Relaxed structures from a DFT study of Co(CO)3(NO) adsorbed on bare Rh(111)

They can include metastable forms and reference structures, such as a clean host or a free molecule. Learned potentials proposed many of the starting structures, and made any amorphous part.

A slab (C3CoNO4Rh64), relaxed in r2SCAN+rVV10 with the first 32 atoms held:
73
Lattice="10.7142 0 0 -5.3571 9.2788 0 0 0 27" pbc="T T F"
Rh 0 1.546 5
Rh 2.679 1.546 5
Rh 5.357 1.546 5
Rh 8.036 1.546 5
Rh -1.339 3.866 5
Rh 1.339 3.866 5
Rh 4.018 3.866 5
Rh 6.696 3.866 5
Rh -2.679 6.186 5
Rh 0 6.186 5
Rh 2.679 6.186 5
Rh 5.357 6.186 5
Rh -4.018 8.506 5
Rh -1.339 8.506 5
Rh 1.339 8.506 5
Rh 4.018 8.506 5
Rh 1.339 0.773 7.187
Rh 4.018 0.773 7.187
Rh 6.696 0.773 7.187
Rh 9.375 0.773 7.187
Rh 0 3.093 7.187
Rh 2.679 3.093 7.187
Rh 5.357 3.093 7.187
Rh 8.036 3.093 7.187
Rh -1.339 5.413 7.187
Rh 1.339 5.413 7.187
Rh 4.018 5.413 7.187
Rh 6.696 5.413 7.187
Rh -2.679 7.732 7.187
Rh 0 7.732 7.187
Rh 2.679 7.732 7.187
Rh 5.357 7.732 7.187
Rh 1.332 2.323 9.33
Rh 4.008 2.32 9.332
Rh 6.69 2.324 9.338
Rh 9.357 2.329 9.334
Rh -0.003 4.647 9.325
Rh 5.359 4.645 9.33
Rh 2.675 4.66 9.35
Rh -1.33 6.971 9.342
Rh 1.33 6.971 9.313
Rh -2.678 9.274 9.333
Rh -0.011 9.274 9.345
Rh 5.351 9.27 9.33
Rh -2.68 4.667 9.358
Rh -4.005 6.956 9.357
Rh 4.006 6.952 9.359
Rh 2.654 9.267 9.351
Rh 8.012 1.532 11.487
Rh -0.031 1.553 11.48
Rh 2.637 1.587 11.486
Rh 5.349 1.576 11.487
Rh -1.339 3.843 11.486
Rh 1.33 3.848 11.473
Rh 4.024 3.859 11.481
Rh 6.688 3.866 11.489
Rh 0.002 6.138 11.491
Rh 5.359 6.185 11.493
Rh -4.07 8.531 11.479
Rh 4.014 8.517 11.484
Rh 2.72 6.165 11.574
Rh 1.293 8.511 11.611
Rh -1.411 8.601 11.606
Rh -2.691 6.191 11.692
N 0.807 7.125 13.025
O 1.868 6.569 13.479
Co -1.02 7.058 13.605
C -1.664 8.814 13.574
C -2.651 6.008 13.656
O 3.321 0.376 14.299
O 7.407 5.475 14.463
C -0.806 6.893 15.331
O -0.68 6.798 16.46

A slab (C3CoNO4Rh64), relaxed in r2SCAN+rVV10 with the first 32 atoms held:
73
Lattice="10.7142 0 0 -5.3571 9.2788 0 0 0 27" pbc="T T F"
Rh 0 1.546 5
Rh 2.679 1.546 5
Rh 5.357 1.546 5
Rh 8.036 1.546 5
Rh -1.339 3.866 5
Rh 1.339 3.866 5
Rh 4.018 3.866 5
Rh 6.696 3.866 5
Rh -2.679 6.186 5
Rh 0 6.186 5
Rh 2.679 6.186 5
Rh 5.357 6.186 5
Rh -4.018 8.506 5
Rh -1.339 8.506 5
Rh 1.339 8.506 5
Rh 4.018 8.506 5
Rh 1.339 0.773 7.187
Rh 4.018 0.773 7.187
Rh 6.696 0.773 7.187
Rh 9.375 0.773 7.187
Rh 0 3.093 7.187
Rh 2.679 3.093 7.187
Rh 5.357 3.093 7.187
Rh 8.036 3.093 7.187
Rh -1.339 5.413 7.187
Rh 1.339 5.413 7.187
Rh 4.018 5.413 7.187
Rh 6.696 5.413 7.187
Rh -2.679 7.732 7.187
Rh 0 7.732 7.187
Rh 2.679 7.732 7.187
Rh 5.357 7.732 7.187
Rh 5.35 0.004 9.335
Rh 8.033 0.017 9.329
Rh 10.712 0.002 9.331
Rh 1.331 2.324 9.326
Rh 4.018 2.324 9.327
Rh 6.699 2.341 9.349
Rh 2.675 4.64 9.331
Rh -1.356 6.946 9.349
Rh 1.323 6.953 9.329
Rh 4.03 6.952 9.332
Rh -2.682 9.277 9.327
Rh -1.347 2.347 9.356
Rh -0.027 4.633 9.356
Rh 5.374 4.636 9.351
Rh 8.033 4.641 9.36
Rh -4.007 6.946 9.351
Rh 0.012 1.526 11.481
Rh 5.334 1.526 11.48
Rh 8.03 1.513 11.477
Rh 2.671 1.551 11.478
Rh 1.363 3.866 11.481
Rh 3.98 3.874 11.48
Rh 0.026 6.207 11.477
Rh 2.666 6.197 11.479
Rh 5.311 6.213 11.491
Rh -4.044 8.534 11.48
Rh -1.333 8.536 11.48
Rh 1.341 8.504 11.479
Rh 4.002 8.511 11.479
Rh 6.62 3.846 11.641
Rh -2.7 6.261 11.641
Rh -1.275 3.829 11.677
C 6.417 3.46 13.518
C -2.468 6.631 13.518
N -1.193 3.781 13.61
Co 7.997 4.662 13.636
O 5.792 2.851 14.298
O -2.254 7.477 14.298
O -0.41 3.329 14.371
C 7.755 4.802 15.365
O 7.59 4.897 16.488

A slab (C3CoNO4Rh64), relaxed in r2SCAN+rVV10 with the first 32 atoms held:
73
Lattice="10.7142 0 0 -5.3571 9.2788 0 0 0 27" pbc="T T F"
Rh 0 1.546 5
Rh 2.679 1.546 5
Rh 5.357 1.546 5
Rh 8.036 1.546 5
Rh -1.339 3.866 5
Rh 1.339 3.866 5
Rh 4.018 3.866 5
Rh 6.696 3.866 5
Rh -2.679 6.186 5
Rh 0 6.186 5
Rh 2.679 6.186 5
Rh 5.357 6.186 5
Rh -4.018 8.506 5
Rh -1.339 8.506 5
Rh 1.339 8.506 5
Rh 4.018 8.506 5
Rh 1.339 0.773 7.187
Rh 4.018 0.773 7.187
Rh 6.696 0.773 7.187
Rh 9.375 0.773 7.187
Rh 0 3.093 7.187
Rh 2.679 3.093 7.187
Rh 5.357 3.093 7.187
Rh 8.036 3.093 7.187
Rh -1.339 5.413 7.187
Rh 1.339 5.413 7.187
Rh 4.018 5.413 7.187
Rh 6.696 5.413 7.187
Rh -2.679 7.732 7.187
Rh 0 7.732 7.187
Rh 2.679 7.732 7.187
Rh 5.357 7.732 7.187
Rh 1.334 2.322 9.33
Rh 4.013 2.337 9.329
Rh 6.694 2.324 9.335
Rh 9.372 2.317 9.327
Rh 0 4.643 9.327
Rh 8.027 4.644 9.325
Rh 5.346 4.662 9.348
Rh -1.345 6.96 9.331
Rh -2.697 9.272 9.334
Rh 0.01 9.271 9.326
Rh 2.689 9.265 9.349
Rh 2.679 4.664 9.356
Rh 1.358 6.953 9.357
Rh 4.008 6.96 9.358
Rh 6.67 6.955 9.351
Rh 5.339 9.266 9.352
Rh 2.68 1.548 11.479
Rh 5.342 1.549 11.477
Rh 0.009 1.571 11.479
Rh 8.011 1.583 11.481
Rh 4.01 3.833 11.477
Rh 6.707 3.843 11.481
Rh -1.342 3.87 11.477
Rh 1.316 3.85 11.479
Rh -2.658 6.193 11.48
Rh -0.04 6.187 11.481
Rh -3.993 8.526 11.489
Rh -1.347 8.516 11.479
Rh 1.291 8.533 11.481
Rh 5.421 6.157 11.647
Rh 4.013 8.582 11.645
Rh 2.604 6.158 11.672
C 5.626 5.791 13.531
C 3.812 8.96 13.521
N 2.522 6.095 13.603
Co 4.048 6.98 13.636
O 8.977 0.522 14.31
O 6.26 5.191 14.31
O 1.745 5.634 14.364
C 4.272 7.119 15.368
O 4.424 7.209 16.493

A slab (C3CoNO4Rh64), relaxed in r2SCAN+rVV10 with the first 32 atoms held:
73
Lattice="10.7142 0 0 -5.3571 9.2788 0 0 0 27" pbc="T T F"
Rh 0 1.546 5
Rh 2.679 1.546 5
Rh 5.357 1.546 5
Rh 8.036 1.546 5
Rh -1.339 3.866 5
Rh 1.339 3.866 5
Rh 4.018 3.866 5
Rh 6.696 3.866 5
Rh -2.679 6.186 5
Rh 0 6.186 5
Rh 2.679 6.186 5
Rh 5.357 6.186 5
Rh -4.018 8.506 5
Rh -1.339 8.506 5
Rh 1.339 8.506 5
Rh 4.018 8.506 5
Rh 1.339 0.773 7.187
Rh 4.018 0.773 7.187
Rh 6.696 0.773 7.187
Rh 9.375 0.773 7.187
Rh 0 3.093 7.187
Rh 2.679 3.093 7.187
Rh 5.357 3.093 7.187
Rh 8.036 3.093 7.187
Rh -1.339 5.413 7.187
Rh 1.339 5.413 7.187
Rh 4.018 5.413 7.187
Rh 6.696 5.413 7.187
Rh -2.679 7.732 7.187
Rh 0 7.732 7.187
Rh 2.679 7.732 7.187
Rh 5.357 7.732 7.187
Rh 5.343 0.005 9.325
Rh 8.048 0.002 9.334
Rh -1.331 2.323 9.335
Rh 6.695 2.318 9.333
Rh 0.002 4.629 9.339
Rh 2.68 4.636 9.32
Rh 5.35 4.642 9.336
Rh 8.025 4.651 9.312
Rh -4.022 6.971 9.345
Rh -1.348 6.965 9.331
Rh 1.337 6.955 9.329
Rh 4.023 6.965 9.335
Rh 0.008 0.005 9.35
Rh 2.668 0.006 9.354
Rh 1.336 2.311 9.37
Rh 3.999 2.314 9.356
Rh 5.385 1.548 11.482
Rh 8.017 1.534 11.488
Rh -1.383 3.878 11.548
Rh 4.009 3.878 11.48
Rh 6.694 3.862 11.477
Rh -2.667 6.158 11.473
Rh 0.003 6.221 11.482
Rh 2.67 6.189 11.479
Rh 5.341 6.169 11.482
Rh -1.3 8.491 11.481
Rh 1.345 8.505 11.479
Rh 3.994 8.513 11.492
Rh -0.014 1.556 11.636
Rh 1.347 3.897 11.565
Rh -4.021 8.466 11.615
Rh 2.728 1.543 11.683
C -0.062 3.238 12.937
C -3.811 8.06 13.515
Co 1.337 0.656 13.625
C 3.043 1.553 13.598
O -0.073 3.361 14.115
O -3.663 7.196 14.292
O 3.787 1.883 14.436
N 0.802 0.863 15.141
O 0.345 1.004 16.182

A slab (C3CoNO4Rh64), relaxed in r2SCAN+rVV10 with the first 32 atoms held:
73
Lattice="10.7142 0 0 -5.3571 9.2788 0 0 0 27" pbc="T T F"
Rh 0 1.546 5
Rh 2.679 1.546 5
Rh 5.357 1.546 5
Rh 8.036 1.546 5
Rh -1.339 3.866 5
Rh 1.339 3.866 5
Rh 4.018 3.866 5
Rh 6.696 3.866 5
Rh -2.679 6.186 5
Rh 0 6.186 5
Rh 2.679 6.186 5
Rh 5.357 6.186 5
Rh -4.018 8.506 5
Rh -1.339 8.506 5
Rh 1.339 8.506 5
Rh 4.018 8.506 5
Rh 1.339 0.773 7.187
Rh 4.018 0.773 7.187
Rh 6.696 0.773 7.187
Rh 9.375 0.773 7.187
Rh 0 3.093 7.187
Rh 2.679 3.093 7.187
Rh 5.357 3.093 7.187
Rh 8.036 3.093 7.187
Rh -1.339 5.413 7.187
Rh 1.339 5.413 7.187
Rh 4.018 5.413 7.187
Rh 6.696 5.413 7.187
Rh -2.679 7.732 7.187
Rh 0 7.732 7.187
Rh 2.679 7.732 7.187
Rh 5.357 7.732 7.187
Rh 5.352 0.011 9.345
Rh 1.345 2.313 9.331
Rh 4.023 2.312 9.328
Rh 6.687 2.31 9.329
Rh 9.363 2.315 9.332
Rh -2.684 4.65 9.329
Rh 2.677 4.65 9.331
Rh 5.353 4.64 9.344
Rh -0.004 4.653 9.335
Rh -4.015 6.953 9.332
Rh 4.009 6.955 9.328
Rh 5.354 9.273 9.339
Rh -1.338 6.977 9.355
Rh 1.334 6.978 9.351
Rh -2.666 9.272 9.354
Rh 2.657 9.272 9.355
Rh -0.011 1.552 11.483
Rh 2.647 1.57 11.489
Rh 5.345 1.571 11.472
Rh 8.044 1.562 11.488
Rh -1.342 3.86 11.485
Rh 1.333 3.861 11.483
Rh -0.007 6.148 11.484
Rh -2.671 6.181 11.478
Rh 2.655 6.177 11.483
Rh -4.048 8.507 11.488
Rh 4.033 8.506 11.486
Rh 6.725 3.846 11.566
Rh 3.98 3.855 11.558
Rh 5.347 6.213 11.561
Rh -1.384 8.49 11.662
Rh 1.371 8.484 11.659
C 5.363 4.634 12.894
Co 5.361 0.214 13.519
C -1.589 8.41 13.593
C 1.577 8.391 13.594
O 5.349 4.614 14.076
O -2.247 8.001 14.466
O 2.236 7.968 14.458
N 5.36 1.077 14.891
O 5.359 1.787 15.792

A slab (C3CoNO4Rh64), relaxed in rev-vdW-DF2 with the first 32 atoms held:
73
Lattice="10.7806 0 0 -5.3903 9.3363 0 0 0 27.1674" pbc="T T F"
Rh 0 1.556 5.031
Rh 2.696 1.556 5.031
Rh 5.39 1.556 5.031
Rh 8.086 1.556 5.031
Rh -1.347 3.89 5.031
Rh 1.347 3.89 5.031
Rh 4.043 3.89 5.031
Rh 6.737 3.89 5.031
Rh -2.696 6.224 5.031
Rh 0 6.224 5.031
Rh 2.696 6.224 5.031
Rh 5.39 6.224 5.031
Rh -4.043 8.559 5.031
Rh -1.347 8.559 5.031
Rh 1.347 8.559 5.031
Rh 4.043 8.559 5.031
Rh 1.347 0.778 7.232
Rh 4.043 0.778 7.232
Rh 6.737 0.778 7.232
Rh 9.433 0.778 7.232
Rh 0 3.112 7.232
Rh 2.696 3.112 7.232
Rh 5.39 3.112 7.232
Rh 8.086 3.112 7.232
Rh -1.347 5.447 7.232
Rh 1.347 5.447 7.232
Rh 4.043 5.447 7.232
Rh 6.738 5.447 7.232
Rh -2.696 7.78 7.232
Rh 0 7.78 7.232
Rh 2.696 7.78 7.232
Rh 5.39 7.78 7.232
Rh 0.006 0.003 9.39
Rh 2.7 0.009 9.423
Rh 5.372 0.01 9.424
Rh 8.067 0.004 9.39
Rh 1.36 2.327 9.41
Rh 4.038 2.325 9.423
Rh 6.716 2.327 9.412
Rh 9.428 2.334 9.39
Rh -0.002 4.673 9.39
Rh 2.696 4.661 9.39
Rh 5.38 4.661 9.391
Rh 8.077 4.673 9.389
Rh -4.042 7.015 9.391
Rh -1.352 7.025 9.412
Rh 1.335 7.016 9.39
Rh 4.036 7.006 9.388
Rh -0.036 1.561 11.549
Rh 8.105 1.558 11.55
Rh 1.324 3.92 11.549
Rh 6.739 3.916 11.546
Rh -2.717 6.209 11.546
Rh -1.358 3.896 11.551
Rh 4.032 3.933 11.556
Rh 0.008 6.208 11.55
Rh 2.692 6.232 11.553
Rh 5.377 6.232 11.554
Rh -4.086 8.548 11.556
Rh 1.374 8.542 11.559
Rh 4.034 8.557 11.552
Rh 2.642 1.589 11.746
Rh 5.424 1.578 11.741
Rh -1.353 8.519 11.741
C 2.299 1.829 13.613
C 5.785 1.803 13.602
C -1.434 8.094 13.6
Co 4.023 0.789 13.813
O 6.471 2.205 14.467
O 1.619 2.258 14.47
O -1.496 7.301 14.464
N 4.036 0.78 15.448
O 4.043 0.776 16.603

A slab (C3CoNO4Rh64), relaxed in vdW-DF2 with the first 32 atoms held:
73
Lattice="11.1738 0 0 -5.5869 9.6768 0 0 0 28.1583" pbc="T T F"
Rh 0 1.612 5.215
Rh 2.794 1.612 5.215
Rh 5.587 1.612 5.215
Rh 8.381 1.612 5.215
Rh -1.396 4.032 5.215
Rh 1.396 4.032 5.215
Rh 4.19 4.032 5.215
Rh 6.983 4.032 5.215
Rh -2.794 6.451 5.215
Rh 0 6.451 5.215
Rh 2.794 6.451 5.215
Rh 5.587 6.451 5.215
Rh -4.19 8.871 5.215
Rh -1.396 8.871 5.215
Rh 1.396 8.871 5.215
Rh 4.19 8.871 5.215
Rh 1.396 0.806 7.495
Rh 4.19 0.806 7.495
Rh 6.983 0.806 7.495
Rh 9.777 0.806 7.495
Rh 0 3.226 7.495
Rh 2.794 3.226 7.495
Rh 5.587 3.226 7.495
Rh 8.381 3.226 7.495
Rh -1.396 5.645 7.495
Rh 1.396 5.645 7.495
Rh 4.19 5.645 7.495
Rh 6.983 5.645 7.495
Rh -2.794 8.064 7.495
Rh 0 8.064 7.495
Rh 2.794 8.064 7.495
Rh 5.587 8.064 7.495
Rh 0.011 0.005 9.725
Rh 8.359 0.006 9.725
Rh 9.773 2.42 9.725
Rh -0.002 4.842 9.725
Rh 2.795 4.827 9.724
Rh 5.576 4.827 9.725
Rh 8.372 4.843 9.724
Rh -4.186 7.273 9.726
Rh 1.381 7.274 9.725
Rh 4.184 7.261 9.724
Rh 2.805 0.013 9.773
Rh 5.564 0.014 9.776
Rh 1.419 2.406 9.759
Rh 4.186 2.403 9.773
Rh 6.953 2.407 9.761
Rh -1.401 7.291 9.761
Rh -0.042 1.617 11.962
Rh 8.405 1.613 11.962
Rh -1.407 4.038 11.966
Rh 1.372 4.068 11.961
Rh 4.18 4.081 11.967
Rh 6.987 4.065 11.957
Rh -2.82 6.432 11.957
Rh 0.012 6.43 11.962
Rh 2.792 6.46 11.97
Rh 5.573 6.46 11.973
Rh -4.237 8.857 11.968
Rh 1.429 8.852 11.972
Rh 4.183 8.868 11.97
Rh 5.632 1.643 12.237
Rh 2.728 1.653 12.245
Rh -1.4 8.817 12.236
C 2.38 1.876 14.145
C 5.978 1.879 14.134
C -1.435 8.397 14.131
Co 4.174 0.816 14.392
O 1.7 2.29 15.008
O 6.654 2.297 14.998
O -1.46 7.602 14.995
N 4.18 0.812 16.059
O 4.178 0.814 17.223

A slab (C3CoNO4Rh64), relaxed in rev-vdW-DF2 with the first 32 atoms held:
73
Lattice="10.7806 0 0 -5.3903 9.3363 0 0 0 27.1674" pbc="T T F"
Rh 0 1.556 5.031
Rh 2.696 1.556 5.031
Rh 5.39 1.556 5.031
Rh 8.086 1.556 5.031
Rh -1.347 3.89 5.031
Rh 1.347 3.89 5.031
Rh 4.043 3.89 5.031
Rh 6.737 3.89 5.031
Rh -2.696 6.224 5.031
Rh 0 6.224 5.031
Rh 2.696 6.224 5.031
Rh 5.39 6.224 5.031
Rh -4.043 8.559 5.031
Rh -1.347 8.559 5.031
Rh 1.347 8.559 5.031
Rh 4.043 8.559 5.031
Rh 1.347 0.778 7.232
Rh 4.043 0.778 7.232
Rh 6.737 0.778 7.232
Rh 9.433 0.778 7.232
Rh 0 3.112 7.232
Rh 2.696 3.112 7.232
Rh 5.39 3.112 7.232
Rh 8.086 3.112 7.232
Rh -1.347 5.447 7.232
Rh 1.347 5.447 7.232
Rh 4.043 5.447 7.232
Rh 6.738 5.447 7.232
Rh -2.696 7.78 7.232
Rh 0 7.78 7.232
Rh 2.696 7.78 7.232
Rh 5.39 7.78 7.232
Rh 5.385 0.009 9.406
Rh 1.352 2.328 9.391
Rh 4.047 2.328 9.39
Rh 6.729 2.327 9.391
Rh 9.422 2.33 9.392
Rh -2.701 4.678 9.39
Rh -0.005 4.682 9.395
Rh 2.692 4.678 9.391
Rh 5.386 4.67 9.4
Rh -4.041 6.997 9.393
Rh -1.347 7.021 9.416
Rh 1.342 7.022 9.412
Rh 4.034 6.999 9.389
Rh -2.683 9.331 9.415
Rh 2.673 9.33 9.415
Rh 5.387 9.333 9.398
Rh 5.379 1.581 11.542
Rh -2.688 6.219 11.548
Rh -0.01 1.562 11.556
Rh 2.666 1.579 11.561
Rh 8.094 1.572 11.56
Rh -1.35 3.884 11.558
Rh 1.342 3.885 11.555
Rh 4.008 3.881 11.627
Rh 6.766 3.873 11.634
Rh -0.006 6.188 11.556
Rh 2.673 6.216 11.553
Rh 5.381 6.25 11.63
Rh -4.073 8.559 11.558
Rh 4.059 8.558 11.556
Rh -1.392 8.543 11.735
Rh 1.381 8.537 11.732
C 5.397 4.665 12.974
Co 5.395 0.22 13.606
C 1.589 8.448 13.68
C -1.597 8.461 13.679
O 5.386 4.651 14.164
O -2.248 8.049 14.564
O 2.244 8.028 14.557
N 5.393 1.1 14.986
O 5.394 1.825 15.888

A slab (C3CoNO4Rh64), relaxed in vdW-DF2 with the first 32 atoms held:
73
Lattice="11.1738 0 0 -5.5869 9.6768 0 0 0 28.1583" pbc="T T F"
Rh 0 1.612 5.215
Rh 2.794 1.612 5.215
Rh 5.587 1.612 5.215
Rh 8.381 1.612 5.215
Rh -1.396 4.032 5.215
Rh 1.396 4.032 5.215
Rh 4.19 4.032 5.215
Rh 6.983 4.032 5.215
Rh -2.794 6.451 5.215
Rh 0 6.451 5.215
Rh 2.794 6.451 5.215
Rh 5.587 6.451 5.215
Rh -4.19 8.871 5.215
Rh -1.396 8.871 5.215
Rh 1.396 8.871 5.215
Rh 4.19 8.871 5.215
Rh 1.396 0.806 7.495
Rh 4.19 0.806 7.495
Rh 6.983 0.806 7.495
Rh 9.777 0.806 7.495
Rh 0 3.226 7.495
Rh 2.794 3.226 7.495
Rh 5.587 3.226 7.495
Rh 8.381 3.226 7.495
Rh -1.396 5.645 7.495
Rh 1.396 5.645 7.495
Rh 4.19 5.645 7.495
Rh 6.983 5.645 7.495
Rh -2.794 8.064 7.495
Rh 0 8.064 7.495
Rh 2.794 8.064 7.495
Rh 5.587 8.064 7.495
Rh 1.402 2.413 9.726
Rh 4.195 2.41 9.729
Rh 6.972 2.41 9.729
Rh 9.765 2.416 9.727
Rh 2.791 4.85 9.728
Rh 5.581 4.84 9.742
Rh -2.801 4.85 9.728
Rh -0.005 4.856 9.733
Rh -4.188 7.252 9.731
Rh 4.18 7.254 9.725
Rh 5.583 9.673 9.734
Rh 5.581 0.009 9.752
Rh -1.394 7.285 9.762
Rh 1.389 7.286 9.758
Rh -2.776 9.669 9.761
Rh 2.766 9.669 9.761
Rh -0.011 1.62 11.971
Rh 2.757 1.643 11.975
Rh 5.575 1.632 11.966
Rh 8.395 1.635 11.972
Rh -1.4 4.027 11.977
Rh 1.393 4.028 11.974
Rh -2.783 6.445 11.961
Rh -0.007 6.41 11.971
Rh 2.767 6.441 11.967
Rh -4.226 8.869 11.973
Rh 4.212 8.868 11.972
Rh 4.15 4.019 12.059
Rh 7.015 4.01 12.073
Rh 5.575 6.479 12.065
Rh 1.439 8.849 12.215
Rh -1.453 8.854 12.221
C 5.598 4.833 13.434
Co 5.591 0.263 14.126
C -1.649 8.812 14.204
C 1.645 8.807 14.202
O 5.582 4.819 14.622
O -2.296 8.421 15.1
O 2.303 8.416 15.091
N 5.589 1.228 15.487
O 5.591 2.044 16.321
